Relaxed point defects in Ag2GeTe2S (Cmc21)

Each is one defect in a periodic cell, named by the atoms that it adds and removes. Nearby atoms may have rearranged, and its site needn't be the most stable one. Unless it was free, the lattice is the bulk crystal's, which may come from another functional.

One S vacancy (Ag16Ge8S7Te16, charge -2), loosely relaxed in r2SCAN:
47
Lattice="0 -7.4009 6.8621 0 -7.4009 -6.8621 13.2081 0 0" pbc="T T T"
S 6.609 -6.343 -4.415
S 0.143 -9.993 -4.315
Te 11.26 -5.906 -4.266
Te 4.463 -9.675 -4.178
Te 8.74 -9.657 -4.212
Te 2.022 -5.872 -4.234
Ag 11.373 -8.547 -3.581
Ag 8.73 -5.083 -3.57
Ge 6.601 -8.483 -3.462
Ag 4.558 -5.069 -3.527
Ag 1.965 -8.49 -3.371
Ge 0.024 -4.545 -3.076
S 0.129 -12.02 -0.989
S 6.559 -8.474 -1.004
Te 11.001 -8.933 -0.843
Te 4.437 -12.513 -0.721
Te 4.37 -5.153 -0.727
Te 8.672 -5.096 -0.75
Te 11.357 -1.779 -0.725
Te 2.026 -1.588 -0.718
Te 8.806 -12.619 -0.622
Te 2.045 -8.403 -0.613
Ag 8.696 -2.32 -0.155
Ag 11.645 -13.884 -0.085
Ag 1.806 -13.721 -0.074
Ag 4.501 -9.765 -0.066
Ag 4.596 -2.393 -0.128
Ge 6.587 -13.715 0.009
Ge 0.02 -9.885 0.002
Ag 8.428 -9.901 0.029
Ge 6.542 -6.331 -0.038
Ag 1.383 -5.679 0.053
Ge 0.207 -3.323 0.123
Ag 10.859 -6.505 0.331
S 0.008 -9.986 2.286
S 6.662 -6.348 2.413
Te 4.476 -9.71 2.738
Te 8.774 -9.675 2.781
Te 2.156 -5.961 2.759
Te 11.139 -5.859 2.953
Ag 1.833 -8.657 3.418
Ag 11.406 -8.594 3.412
Ge 6.607 -8.47 3.417
Ag 4.768 -4.944 3.394
Ag 8.443 -4.872 3.528
Ge 0.123 -4.626 3.535
S 6.609 -8.438 5.878

One S vacancy (Ag16Ge8S7Te16, charge -1, atomic moments summing to 0.7 μB), loosely relaxed in r2SCAN:
47
Lattice="0 -7.4009 6.8621 0 -7.4009 -6.8621 13.2081 0 0" pbc="T T T"
S 6.615 -6.34 -4.415
S 0.127 -10.009 -4.297
Te 2.089 -5.931 -4.282
Te 11.196 -5.932 -4.318
Te 4.468 -9.677 -4.173
Te 8.74 -9.659 -4.196
Ag 11.352 -8.55 -3.571
Ag 4.614 -5.022 -3.518
Ag 8.689 -5.044 -3.529
Ag 1.967 -8.522 -3.353
Ge 6.599 -8.475 -3.447
Ge 0.033 -4.637 -3.259
S 0.1 -12.055 -0.971
S 6.546 -8.466 -1.001
Te 11.006 -8.961 -0.864
Te 4.484 -12.467 -0.729
Te 4.374 -5.126 -0.732
Te 8.67 -5.089 -0.727
Te 11.354 -1.786 -0.692
Te 2.06 -1.539 -0.655
Te 8.79 -12.579 -0.636
Te 2.037 -8.409 -0.613
Ag 11.505 -13.849 -0.195
Ag 1.919 -13.644 -0.152
Ag 4.65 -2.392 -0.102
Ag 8.676 -2.337 -0.131
Ge 6.602 -13.723 0.017
Ge 0.027 -9.909 -0.01
Ag 8.402 -9.882 0.038
Ag 4.516 -9.737 -0.018
Ge 6.532 -6.331 -0.034
Ag 1.457 -5.637 0.033
Ge 0.223 -3.286 0.152
Ag 10.777 -6.569 0.365
S 0.029 -10.019 2.302
S 6.643 -6.354 2.406
Te 2.161 -5.977 2.743
Te 4.457 -9.682 2.768
Te 8.78 -9.67 2.774
Te 11.125 -5.891 2.947
Ge 6.612 -8.47 3.423
Ag 4.776 -4.937 3.384
Ag 1.804 -8.629 3.49
Ag 11.421 -8.624 3.458
Ag 8.424 -4.878 3.507
Ge 0.108 -4.663 3.531
S 6.627 -8.436 5.873

One Ag vacancy (Ag15Ge8S8Te16, charge -1), relaxed in r2SCAN:
47
Lattice="0 -7.4009 6.8621 0 -7.4009 -6.8621 13.2081 0 0" pbc="T T T"
Te 2.067 -5.945 -4.481
S 0.049 -10.044 -4.407
S 6.622 -6.372 -4.414
Te 4.49 -9.74 -4.116
Te 8.748 -9.697 -4.137
Te 11.099 -5.963 -4.13
Ag 4.572 -5.063 -3.552
Ag 11.343 -8.654 -3.469
Ag 1.943 -8.507 -3.481
Ge 0.064 -4.769 -3.465
Ge 6.607 -8.49 -3.43
Ag 8.511 -4.969 -3.415
S 0.099 -12.137 -0.994
S 6.561 -8.469 -0.987
S 0.016 -4.734 -1.007
S 6.61 -1.067 -0.985
Te 4.464 -5.109 -0.767
Te 8.761 -12.527 -0.671
Te 2.134 -8.781 -0.726
Te 11.072 -8.807 -0.71
Te 8.734 -5.155 -0.66
Te 11.12 -1.424 -0.689
Te 4.387 -12.678 -0.597
Te 2.103 -1.222 -0.56
Ge 6.608 -13.738 0.002
Ag 11.413 -13.519 -0.032
Ge 0.011 -10.04 -0.036
Ag 4.669 -9.951 -0.035
Ag 8.47 -9.832 -0.013
Ge 6.569 -6.342 0.006
Ag 1.895 -6.114 -0.004
Ag 11.368 -6.142 0.007
Ge 0.075 -2.627 0.008
Ag 4.623 -2.421 -0.047
Ag 8.53 -2.448 -0.044
S 0.032 -10.037 2.414
S 6.569 -6.357 2.454
Te 8.733 -9.679 2.743
Te 2.113 -5.984 2.747
Te 4.451 -9.708 2.751
Te 11.093 -5.965 2.758
Ag 11.352 -8.661 3.416
Ge 6.583 -8.482 3.442
Ag 8.479 -4.978 3.434
Ag 4.69 -4.995 3.544
Ge 0.011 -4.727 3.5
Ag 1.876 -8.654 3.557

One Ge vacancy (Ag16Ge7S8Te16, charge -4), relaxed in r2SCAN:
47
Lattice="0 -7.4009 6.8621 0 -7.4009 -6.8621 13.2081 0 0" pbc="T T T"
S 13.193 -10.04 -4.357
S 6.685 -6.437 -4.393
Te 1.366 -5.895 -4.091
Te 11.767 -5.884 -4.103
Te 4.424 -9.766 -4
Te 8.775 -9.779 -4.021
Ag 1.892 -8.496 -3.564
Ag 11.281 -8.489 -3.547
Ag 5.164 -4.647 -3.485
Ag 8.217 -4.608 -3.494
Ge 6.608 -8.561 -3.431
S 6.6 -8.372 -1.088
S 13.193 -12.074 -0.998
Te 4.313 -5.178 -0.947
Te 8.891 -5.179 -0.916
Te 2.145 -8.791 -0.804
Te 11.05 -8.803 -0.79
S 13.202 -4.744 -0.823
Te 2.023 -1.42 -0.753
Te 11.155 -1.438 -0.793
Te 4.515 -12.651 -0.655
Te 8.665 -12.653 -0.694
S 6.584 -1.344 -0.471
Ge 6.595 -6.127 -0.266
Ag 4.724 -9.881 -0.086
Ag 8.45 -9.903 -0.084
Ge 13.207 -9.91 0.04
Ge 6.598 -13.99 0.113
Ag 1.891 -13.561 0.105
Ag 11.271 -13.59 0.088
Ge 13.189 -2.757 0.103
Ag 4.422 -2.583 0.075
Ag 8.753 -2.574 0.052
Ag 1.692 -6.238 0.184
Ag 11.516 -6.244 0.192
S 6.586 -6.195 1.992
S 0.019 -10.034 2.23
Te 8.635 -9.459 2.633
Te 4.573 -9.523 2.654
Te 2.136 -6.025 2.882
Te 11.068 -6.046 2.894
Ag 1.933 -8.856 3.303
Ag 11.304 -8.862 3.26
Ag 4.818 -5.076 3.427
Ag 8.382 -5.083 3.384
Ge 13.201 -4.743 3.511
Ge 6.578 -8.016 3.696

One Ge vacancy (Ag16Ge7S8Te16, charge -3, atomic moments summing to 0.7 μB), loosely relaxed in r2SCAN:
47
Lattice="0 -7.4009 6.8621 0 -7.4009 -6.8621 13.2081 0 0" pbc="T T T"
S 0 -10.083 -4.373
S 6.681 -6.432 -4.387
Te 1.362 -6.01 -4.189
Te 11.813 -6.023 -4.189
Te 8.776 -9.759 -4.023
Te 4.438 -9.736 -4.031
Ag 1.886 -8.593 -3.471
Ag 11.315 -8.598 -3.466
Ag 5.162 -4.659 -3.459
Ge 6.613 -8.546 -3.418
Ag 8.149 -4.596 -3.443
S 6.594 -8.338 -1.073
S 13.196 -12.051 -1.006
Te 4.302 -5.16 -0.946
Te 8.903 -5.163 -0.912
S 0 -4.723 -0.905
Te 11.136 -1.42 -0.759
Te 4.533 -12.61 -0.675
Te 8.659 -12.609 -0.704
Te 2.151 -8.766 -0.736
Te 11.044 -8.78 -0.737
Te 2.046 -1.417 -0.737
S 6.6 -1.315 -0.497
Ge 6.598 -6.102 -0.242
Ag 4.747 -9.855 -0.063
Ag 8.436 -9.869 -0.075
Ag 1.915 -13.542 -0.009
Ag 11.262 -13.545 -0.016
Ge 6.602 -13.965 0.117
Ge 13.202 -9.902 0.079
Ge 13.192 -2.76 0.083
Ag 4.475 -2.577 0.061
Ag 8.714 -2.572 0.07
Ag 1.686 -6.185 0.169
Ag 11.532 -6.196 0.169
S 6.58 -6.216 2.024
S 13.206 -10.12 2.267
Te 4.54 -9.561 2.682
Te 8.64 -9.484 2.657
Te 2.135 -6.04 2.863
Te 11.066 -6.043 2.866
Ag 1.878 -8.846 3.322
Ag 11.331 -8.834 3.292
Ag 8.371 -5.061 3.375
Ag 4.807 -5.043 3.405
Ge 13.205 -4.773 3.503
Ge 6.563 -8.046 3.699

One interstitial S atom (Ag16Ge8S9Te16, charge -2), relaxed in r2SCAN:
49
Lattice="0 -7.4009 6.8621 0 -7.4009 -6.8621 13.2081 0 0" pbc="T T T"
S 13.194 -10.02 -4.357
Te 11.12 -6.053 -4.204
Te 2.167 -5.989 -4.193
Te 8.703 -9.634 -4.097
Te 4.62 -9.462 -4.115
S 6.787 -6.072 -3.707
Ag 11.28 -8.69 -3.41
Ag 1.895 -8.649 -3.416
Ge 0.016 -4.839 -3.442
Ag 4.598 -4.812 -3.28
Ge 6.711 -8.239 -3.204
Ag 8.889 -4.805 -3.14
S 12.907 -12.032 -1.052
S 0.095 -4.763 -1.089
S 6.629 -8.454 -0.877
Te 8.658 -12.509 -0.68
Te 2.252 -8.997 -0.705
Te 11.12 -8.663 -0.663
Te 11.091 -1.568 -0.68
Te 2.247 -1.155 -0.693
Te 4.471 -5.022 -0.505
Te 8.794 -4.998 -0.396
Ag 1.945 -6.294 -0.206
Ag 11.09 -13.664 -0.127
Ag 8.568 -9.854 -0.064
Ag 1.462 -13.345 0.042
Ag 4.939 -10.178 -0.034
Ge 13.203 -9.976 -0.003
Ge 6.633 -6.298 0.046
Ag 11.458 -6.025 0.043
Ge 0.164 -2.582 -0.007
Ag 4.857 -2.277 -0.047
Ag 8.26 -2.286 0.011
S 5.049 -12.708 0.465
Ge 6.917 -14.11 0.613
S 13.181 -10.101 2.43
S 6.718 -6.516 2.352
Te 4.344 -9.644 2.628
Te 2.01 -5.943 2.601
Te 8.819 -9.695 2.658
Te 11.021 -5.949 2.762
Ge 6.582 -8.663 3.341
Ag 1.73 -8.593 3.446
Ge 13.146 -4.721 3.431
Ag 5.489 -4.555 3.397
Ag 11.371 -8.61 3.469
Ag 8.413 -4.93 3.466
Te 3.831 -5.758 5.239
S 6.604 -8.367 5.555

One interstitial S atom (Ag16Ge8S9Te16, charge -1, atomic moments summing to 0.7 μB), relaxed in r2SCAN:
49
Lattice="0 -7.4009 6.8621 0 -7.4009 -6.8621 13.2081 0 0" pbc="T T T"
S 0.008 -10.056 -4.389
Te 11.118 -6.052 -4.15
Te 2.175 -5.983 -4.184
Te 8.733 -9.646 -4.095
Te 4.589 -9.443 -4.107
S 6.826 -6.148 -3.868
Ag 11.332 -8.702 -3.422
Ag 1.867 -8.635 -3.408
Ge 0.025 -4.826 -3.435
Ag 4.687 -4.859 -3.312
Ge 6.715 -8.302 -3.233
Ag 8.83 -4.831 -3.151
S 0.093 -4.763 -1.056
S 12.931 -12.054 -1.048
S 6.637 -8.455 -0.888
Te 8.746 -12.463 -0.692
Te 2.228 -8.966 -0.693
Te 11.13 -8.683 -0.674
Te 11.064 -1.563 -0.675
Te 2.178 -1.23 -0.655
Te 4.501 -5.041 -0.561
Te 8.793 -5.011 -0.42
Ag 1.979 -6.259 -0.203
Ag 11.169 -13.676 -0.057
Ag 1.491 -13.384 0.035
Ag 4.829 -10.084 -0.029
Ge 13.201 -10.001 0.015
Ag 8.597 -9.807 -0.013
Ge 6.646 -6.312 0.046
Ag 11.446 -6.043 0.04
Ge 0.102 -2.61 0
Ag 4.789 -2.304 -0.021
Ag 8.274 -2.3 0.028
S 5.005 -12.623 0.404
Ge 6.878 -13.887 0.471
S 13.171 -10.102 2.44
S 6.724 -6.498 2.367
Te 2 -6.008 2.613
Te 4.378 -9.654 2.691
Te 8.785 -9.693 2.713
Te 11.021 -5.977 2.76
Ag 5.501 -4.525 3.343
Ge 6.583 -8.601 3.413
Ag 8.44 -4.931 3.442
Ge 13.147 -4.754 3.432
Ag 1.751 -8.647 3.472
Ag 11.349 -8.634 3.468
Te 3.802 -5.72 5.146
S 6.579 -8.32 5.699

One interstitial Ag atom (Ag17Ge8S8Te16, charge +1), loosely relaxed in r2SCAN:
49
Lattice="0 -7.4009 6.8621 0 -7.4009 -6.8621 13.2081 0 0" pbc="T T T"
S 6.622 -6.322 -4.408
Te 2.143 -5.984 -4.151
Te 8.798 -9.599 -4.064
Te 11.063 -5.987 -4.097
Te 4.424 -9.622 -4.047
Ag 1.69 -8.576 -3.355
Ag 11.562 -8.592 -3.384
Ge 6.609 -8.409 -3.392
Ag 4.715 -4.966 -3.438
Ag 8.498 -4.94 -3.372
Ge 0.006 -4.778 -3.441
S 13.194 -12.142 -0.991
S 6.591 -8.493 -0.987
S 13.197 -4.749 -1.017
S 6.593 -1.058 -0.98
Te 4.467 -12.547 -0.749
Te 8.75 -12.545 -0.708
Te 2.134 -8.809 -0.663
Te 11.077 -8.815 -0.696
Te 4.469 -5.135 -0.686
Te 2.096 -1.387 -0.705
Te 11.12 -1.389 -0.74
Te 8.729 -5.118 -0.63
Ge 6.603 -13.729 -0.005
Ag 1.883 -13.506 -0.037
Ag 11.33 -13.53 0.023
Ge 13.206 -10.039 0.016
Ag 4.701 -9.887 -0.01
Ag 8.502 -9.869 -0.049
Ge 6.594 -6.401 0.01
Ag 1.846 -6.129 -0.011
Ag 11.365 -6.15 0.022
Ge -0.001 -2.657 0.001
Ag 4.601 -2.4 -0.005
Ag 8.608 -2.355 -0.032
Ag 6.631 -3.676 1.47
S 0.009 -10.072 2.43
S 6.621 -6.444 2.414
S 0.028 -2.711 2.409
Te 4.451 -9.715 2.738
Te 8.747 -9.713 2.705
Te 2.141 -6.003 2.732
Te 11.073 -6.003 2.761
Ag 1.877 -8.67 3.414
Ag 11.321 -8.686 3.375
Ag 4.758 -4.963 3.353
Ag 8.472 -4.937 3.396
Ge 0.007 -4.801 3.446
Ge 6.604 -8.561 3.461

One interstitial Ge atom (Ag16Ge9S8Te16, charge +2), loosely relaxed in r2SCAN:
49
Lattice="0 -7.4009 6.8621 0 -7.4009 -6.8621 13.2081 0 0" pbc="T T T"
S 6.626 -6.3 -4.41
Te 2.129 -5.999 -4.176
Te 4.439 -9.636 -4.057
Te 8.765 -9.641 -4.072
Te 11.075 -5.966 -4.126
Ag 4.677 -4.974 -3.461
Ge 0.01 -4.751 -3.457
Ge 6.605 -8.36 -3.357
Ag 8.524 -4.94 -3.396
Ag 1.621 -8.562 -3.336
Ag 11.627 -8.537 -3.343
S 13.193 -12.109 -1.016
S 6.584 -8.412 -0.996
S 0 -4.703 -1.043
S 6.605 -1.03 -0.945
Te 11.111 -1.346 -0.761
Te 4.46 -12.512 -0.7
Te 8.766 -12.508 -0.666
Te 2.152 -8.795 -0.674
Te 11.066 -8.782 -0.686
Te 4.436 -5.082 -0.702
Te 8.795 -5.097 -0.657
Te 2.105 -1.35 -0.731
Ag 1.857 -13.485 -0.053
Ag 8.466 -9.825 -0.057
Ge 6.609 -13.698 -0.001
Ag 11.356 -13.506 0.006
Ge -0.001 -10.017 0
Ag 4.737 -9.85 0.012
Ge 6.603 -6.293 0.006
Ag 1.824 -6.12 -0.027
Ag 11.429 -6.124 0.033
Ge 13.206 -2.616 -0.015
Ag 4.598 -2.382 -0.003
Ag 8.623 -2.374 -0.025
Ge 6.62 -3.639 1.468
S 0.014 -10.051 2.406
S 6.613 -6.421 2.45
S 0.009 -2.702 2.387
Te 8.733 -9.707 2.697
Te 2.139 -5.991 2.712
Te 4.451 -9.708 2.752
Te 11.069 -6.007 2.758
Ag 11.296 -8.706 3.344
Ag 1.892 -8.66 3.388
Ag 4.729 -4.981 3.429
Ge 0.002 -4.788 3.429
Ge 6.601 -8.553 3.473
Ag 8.485 -4.981 3.459

One interstitial Ge atom (Ag16Ge9S8Te16, charge +1, atomic moments summing to 0.7 μB), loosely relaxed in r2SCAN:
49
Lattice="0 -7.4009 6.8621 0 -7.4009 -6.8621 13.2081 0 0" pbc="T T T"
S 6.618 -6.288 -4.353
Te 2.116 -6.017 -4.2
Te 11.087 -6.003 -4.168
Te 4.432 -9.658 -3.971
Te 8.772 -9.668 -3.97
Ag 4.644 -4.939 -3.506
Ag 8.567 -4.906 -3.479
Ge 0.003 -4.77 -3.469
Ag 1.615 -8.567 -3.337
Ag 11.666 -8.547 -3.323
Ge 6.604 -8.369 -3.347
S 13.188 -12.113 -1.023
S 6.584 -8.329 -1.007
S 0 -4.714 -1.041
Te 4.388 -5.065 -0.77
Te 2.094 -1.334 -0.764
Te 11.126 -1.345 -0.797
Te 4.505 -12.537 -0.68
Te 2.148 -8.809 -0.672
Te 11.065 -8.777 -0.676
Te 8.831 -5.067 -0.749
S 6.614 -1.117 -0.677
Te 8.708 -12.521 -0.642
Ag 1.886 -13.467 -0.088
Ag 11.309 -13.494 -0.054
Ag 8.429 -9.799 -0.092
Ge 13.202 -10.022 0.002
Ag 4.778 -9.832 -0.037
Ge 6.602 -6.175 -0.046
Ag 1.817 -6.138 0.005
Ge 0.003 -2.613 -0.033
Ge 6.605 -13.78 0.108
Ag 11.413 -6.111 0.053
Ag 4.511 -2.41 0.065
Ag 8.725 -2.402 0.067
Ge 6.627 -3.599 1.405
S 6.607 -6.373 2.326
S 0.015 -10.06 2.413
S 0.017 -2.716 2.369
Te 8.695 -9.679 2.648
Te 4.502 -9.687 2.699
Te 2.15 -6.002 2.739
Te 11.051 -6.015 2.778
Ag 1.96 -8.71 3.339
Ag 11.243 -8.744 3.295
Ag 4.776 -5.017 3.449
Ge 0 -4.806 3.418
Ag 8.426 -5.026 3.482
Ge 6.606 -8.442 3.576

S in place of one Ag atom (Ag15Ge8S9Te16, charge +1), relaxed in r2SCAN:
48
Lattice="0 -7.4009 6.8621 0 -7.4009 -6.8621 13.2081 0 0" pbc="T T T"
S 6.654 -6.385 -4.407
Te 8.723 -9.714 -4.168
Te 11.082 -6.047 -4.236
Te 4.473 -9.756 -4.06
Te 2.322 -6.018 -4.041
Ge 13.177 -4.769 -3.568
Ag 1.867 -8.751 -3.515
Ag 11.295 -8.702 -3.505
Ge 6.61 -8.51 -3.401
Ag 8.556 -4.967 -3.431
Ag 4.976 -4.869 -3.338
S 0.025 -12.097 -1.054
S 13.062 -4.779 -1.115
S 6.58 -8.434 -0.967
Te 10.987 -8.796 -0.773
Te 2.032 -8.715 -0.766
Te 8.736 -12.453 -0.727
Te 4.412 -5.112 -0.666
Te 8.676 -5.075 -0.676
Te 2.149 -1.703 -0.744
Te 11.038 -1.404 -0.743
Te 4.57 -12.318 -0.604
Ag 11.349 -13.503 -0.131
Ge 13.123 -10.008 -0.11
Ag 1.75 -6.05 -0.068
Ag 8.428 -2.382 -0.058
Ag 8.461 -9.802 0.026
Ge 6.555 -6.318 0.021
Ag 11.235 -6.153 -0.018
Ge 13.133 -2.701 -0.05
Ge 6.688 -13.725 0.07
Ag 4.567 -9.549 0.075
Ag 4.856 -2.483 0.092
S 2.801 -13.754 0.432
S -0.001 -10.067 2.308
S 13.163 -2.684 2.387
S 6.542 -6.338 2.466
Te 2.035 -5.998 2.675
Te 11.05 -6.011 2.721
Te 4.423 -9.66 2.822
Te 8.74 -9.668 2.757
Ag 11.39 -8.679 3.396
Ge 6.595 -8.457 3.419
Ag 8.487 -4.984 3.378
Ag 1.76 -8.613 3.457
Ag 4.526 -5.062 3.45
Ge 13.145 -4.744 3.464
S 6.543 -8.38 5.859

Te in place of one Ag atom (Ag15Ge8S8Te17, charge +3), relaxed in r2SCAN:
48
Lattice="0 -7.4009 6.8621 0 -7.4009 -6.8621 13.2081 0 0" pbc="T T T"
S 0.001 -9.994 -4.456
S 6.628 -6.399 -4.38
Te 2.166 -5.983 -4.337
Te 4.522 -9.733 -4.064
Te 8.794 -9.715 -4.103
Te 11.05 -5.958 -4.129
Ag 1.922 -8.624 -3.485
Ge 13.169 -4.692 -3.537
Ag 11.335 -8.633 -3.423
Ge 6.663 -8.513 -3.369
Ag 4.714 -5.008 -3.429
Ag 8.453 -4.933 -3.42
S 12.871 -11.828 -1.071
S 0.032 -4.708 -1.065
S 6.586 -8.484 -0.972
Te 11.053 -1.378 -0.774
Te 4.567 -12.521 -0.694
Te 8.713 -12.508 -0.721
Te 2.088 -8.651 -0.738
Te 10.974 -8.648 -0.689
Te 4.353 -5.223 -0.705
Te 8.67 -5.083 -0.698
Te 2.371 -1.791 -0.544
Te 1.662 -13.87 -0.368
Ag 4.572 -9.771 -0.052
Ag 11.297 -6 -0.097
Ag 11.324 -13.554 0.006
Ag 8.492 -9.839 -0.013
Ge 13.133 -9.785 0
Ge 6.564 -6.367 -0.001
Ge 13.145 -2.638 -0.005
Ag 8.447 -2.422 0.032
Ge 6.677 -13.821 0.097
Ag 1.736 -6.085 0.219
Ag 5.223 -2.759 0.171
S 0.07 -9.957 2.436
S 6.619 -6.378 2.405
Te 4.496 -9.726 2.716
Te 8.771 -9.699 2.716
Te 11.079 -5.968 2.657
Te 2.114 -5.971 2.938
Ag 11.336 -8.619 3.365
Ge 6.632 -8.494 3.386
Ag 4.754 -5.005 3.419
Ag 8.531 -5.006 3.388
Ge 13.135 -4.662 3.441
Ag 2.026 -8.698 3.581
S 6.606 -8.444 5.846

Te in place of one Ag atom (Ag15Ge8S8Te17, charge +1), relaxed in r2SCAN:
48
Lattice="0 -7.4009 6.8621 0 -7.4009 -6.8621 13.2081 0 0" pbc="T T T"
S 6.591 -6.378 -4.448
Te 8.708 -9.693 -4.16
Te 11.018 -6.004 -4.233
Te 4.45 -9.768 -4.033
Te 2.171 -5.89 -3.643
Ag 1.851 -8.706 -3.489
Ag 11.278 -8.652 -3.511
Ag 8.466 -4.968 -3.463
Ge 13.056 -4.707 -3.456
Ge 6.585 -8.488 -3.418
Ag 5.014 -4.825 -3.285
S 0.08 -12.069 -1.062
S 6.58 -8.437 -0.99
S 12.938 -4.75 -1.036
Te 2.237 -2.042 -0.896
Te 4.558 -12.4 -0.776
Te 11.005 -8.783 -0.782
Te 8.769 -12.444 -0.719
Te 2.054 -8.726 -0.71
Te 8.695 -5.071 -0.72
Te 11.061 -1.311 -0.728
Te 4.468 -5.083 -0.616
Ag 1.727 -6.027 -0.159
Ag 11.416 -13.43 -0.104
Ge 13.132 -9.996 -0.078
Ge 6.691 -13.695 0.013
Ag 8.477 -9.79 -0.027
Ag 4.598 -9.681 -0.006
Ge 6.598 -6.331 0.003
Ge 13.112 -2.659 -0.041
Ag 8.486 -2.395 -0.042
Ag 11.161 -6.176 0.051
Ag 5.127 -2.505 0.182
Te 2.673 -14.118 0.547
S 13.187 -10.037 2.352
S 6.59 -6.354 2.431
S 13.156 -2.63 2.385
Te 2.004 -5.97 2.608
Te 8.748 -9.689 2.713
Te 4.459 -9.663 2.753
Te 11.024 -5.974 2.769
Ag 4.537 -5.105 3.299
Ag 11.34 -8.663 3.394
Ag 1.834 -8.572 3.401
Ge 6.622 -8.464 3.388
Ag 8.452 -4.951 3.408
Ge 13.136 -4.708 3.454
S 6.636 -8.365 5.821

Te in place of one Ag atom (Ag15Ge8S8Te17, charge +2, atomic moments summing to 0.7 μB), loosely relaxed in r2SCAN:
48
Lattice="0 -7.4009 6.8621 0 -7.4009 -6.8621 13.2081 0 0" pbc="T T T"
S 6.625 -6.373 -4.439
Te 2.137 -6.011 -4.317
Te 4.519 -9.722 -4.121
Te 8.766 -9.703 -4.106
Te 11.005 -5.983 -4.123
Ag 1.92 -8.681 -3.463
Ag 4.751 -4.933 -3.517
Ge 13.131 -4.734 -3.512
Ag 11.327 -8.655 -3.409
Ge 6.638 -8.468 -3.418
Ag 8.421 -4.919 -3.434
S 12.805 -11.806 -1.094
S 0.034 -4.831 -1.054
S 6.623 -8.442 -1.007
Te 4.439 -5.136 -0.777
Te 11.017 -1.53 -0.803
Te 8.895 -12.528 -0.698
Te 2.146 -8.69 -0.725
Te 11.003 -8.642 -0.676
Te 8.694 -5.049 -0.705
Te 4.596 -12.465 -0.623
Te 2.288 -1.828 -0.529
Te 1.364 -14.004 -0.187
Ag 8.499 -9.863 -0.062
Ge 6.733 -13.668 0.007
Ag 4.691 -9.755 -0.029
Ge 13.167 -9.794 -0.004
Ge 6.593 -6.338 -0.017
Ag 11.269 -6.006 -0.031
Ge 13.113 -2.766 -0.008
Ag 8.384 -2.412 0.035
Ag 11.482 -13.765 0.068
Ag 5.281 -2.665 0.125
Ag 1.902 -6.07 0.163
S 0.063 -9.993 2.443
S 6.591 -6.336 2.404
S 13.181 -2.627 2.408
Te 8.722 -9.68 2.675
Te 4.446 -9.644 2.732
Te 11.066 -5.973 2.709
Te 2.12 -5.955 2.892
Ag 11.309 -8.649 3.337
Ge 6.608 -8.445 3.394
Ag 8.486 -4.982 3.434
Ge 13.151 -4.691 3.447
Ag 4.754 -4.972 3.516
Ag 1.944 -8.622 3.633
S 6.649 -8.341 5.808

Ag in place of one S atom (Ag17Ge8S7Te16, charge +1), relaxed in r2SCAN:
48
Lattice="0 -7.4009 6.8621 0 -7.4009 -6.8621 13.2081 0 0" pbc="T T T"
S 6.604 -6.324 -4.438
S 0.025 -9.94 -4.295
Te 2.122 -5.967 -4.316
Te 11.079 -6.015 -4.292
Te 8.718 -9.672 -4.172
Te 4.485 -9.671 -4.146
Ag 4.646 -4.947 -3.572
Ag 11.241 -8.598 -3.469
Ag 8.578 -4.968 -3.532
Ag 1.977 -8.541 -3.449
Ge 6.605 -8.442 -3.437
Ge 13.194 -4.806 -3.433
S -0.001 -12.124 -1.028
S 6.605 -8.406 -1.001
Ag 13.197 -5.099 -0.863
Te 11.018 -8.979 -0.786
Te 2.195 -8.943 -0.77
Te 4.507 -5.018 -0.798
Te 8.709 -5.029 -0.762
Te 8.709 -12.479 -0.736
Te 4.514 -12.446 -0.725
Te 11.156 -1.453 -0.642
Te 2.064 -1.435 -0.601
Ag 1.965 -13.493 -0.195
Ag 11.274 -13.529 -0.177
Ag 8.557 -2.349 -0.075
Ge 6.608 -13.735 0.006
Ge 0.009 -10.032 0.007
Ge 6.599 -6.294 -0.018
Ag 4.666 -2.353 -0.039
Ag 4.823 -9.811 0.118
Ag 8.375 -9.848 0.091
Ag 10.866 -6.483 0.167
Ag 2.341 -6.426 0.156
Ge 0.013 -2.812 0.188
S 13.202 -10.095 2.387
S 6.593 -6.338 2.398
Te 4.405 -9.609 2.813
Te 8.784 -9.626 2.791
Te 2.128 -5.936 2.79
Te 11.082 -5.916 2.785
Ge 6.602 -8.455 3.427
Ag 4.756 -4.92 3.395
Ag 8.441 -4.926 3.387
Ge 0.007 -4.663 3.435
Ag 1.717 -8.607 3.548
Ag 11.454 -8.594 3.497
S 6.601 -8.43 5.864

Ag in place of one S atom (Ag17Ge8S7Te16, charge -1), loosely relaxed in r2SCAN:
48
Lattice="0 -7.4009 6.8621 0 -7.4009 -6.8621 13.2081 0 0" pbc="T T T"
S 6.68 -6.375 -4.431
S 0.167 -10.021 -4.261
Te 2.187 -5.949 -4.293
Te 4.504 -9.672 -4.201
Te 8.781 -9.686 -4.183
Te 11.34 -5.985 -4.158
Ag 8.647 -5.022 -3.57
Ag 11.368 -8.667 -3.478
Ag 4.708 -5.065 -3.502
Ge 6.635 -8.51 -3.448
Ag 2.029 -8.53 -3.332
Ge 0.276 -4.571 -3.092
Ag 10.871 -3.86 -2.266
S 6.56 -8.518 -0.995
S 0.038 -12.054 -0.95
Te 11.031 -8.863 -0.757
Te 8.76 -12.577 -0.733
Te 4.465 -12.524 -0.732
Te 4.337 -5.175 -0.74
Te 8.554 -5.089 -0.712
Te 2.07 -1.556 -0.678
Te 2.084 -8.461 -0.597
Te 11.372 -1.766 -0.527
Ag 1.845 -13.661 -0.119
Ag 11.327 -13.617 -0.08
Ag 4.642 -2.449 -0.124
Ag 8.583 -2.352 -0.089
Ge 6.596 -13.734 -0.002
Ge 0.041 -9.895 0.023
Ag 8.467 -9.902 -0.012
Ag 4.568 -9.817 -0.028
Ge 6.452 -6.405 0.002
Ag 10.948 -6.286 0.127
Ag 1.519 -5.727 0.139
Ge 0.312 -3.336 0.22
S 0.057 -10.02 2.319
S 6.618 -6.372 2.424
Te 8.783 -9.61 2.731
Te 4.484 -9.749 2.76
Te 2.174 -5.986 2.843
Te 11.167 -5.934 2.84
Ag 1.877 -8.691 3.441
Ge 6.59 -8.481 3.437
Ag 4.781 -4.915 3.393
Ag 8.503 -4.944 3.377
Ag 11.513 -8.586 3.559
Ge 0.095 -4.672 3.572
S 6.608 -8.452 5.87
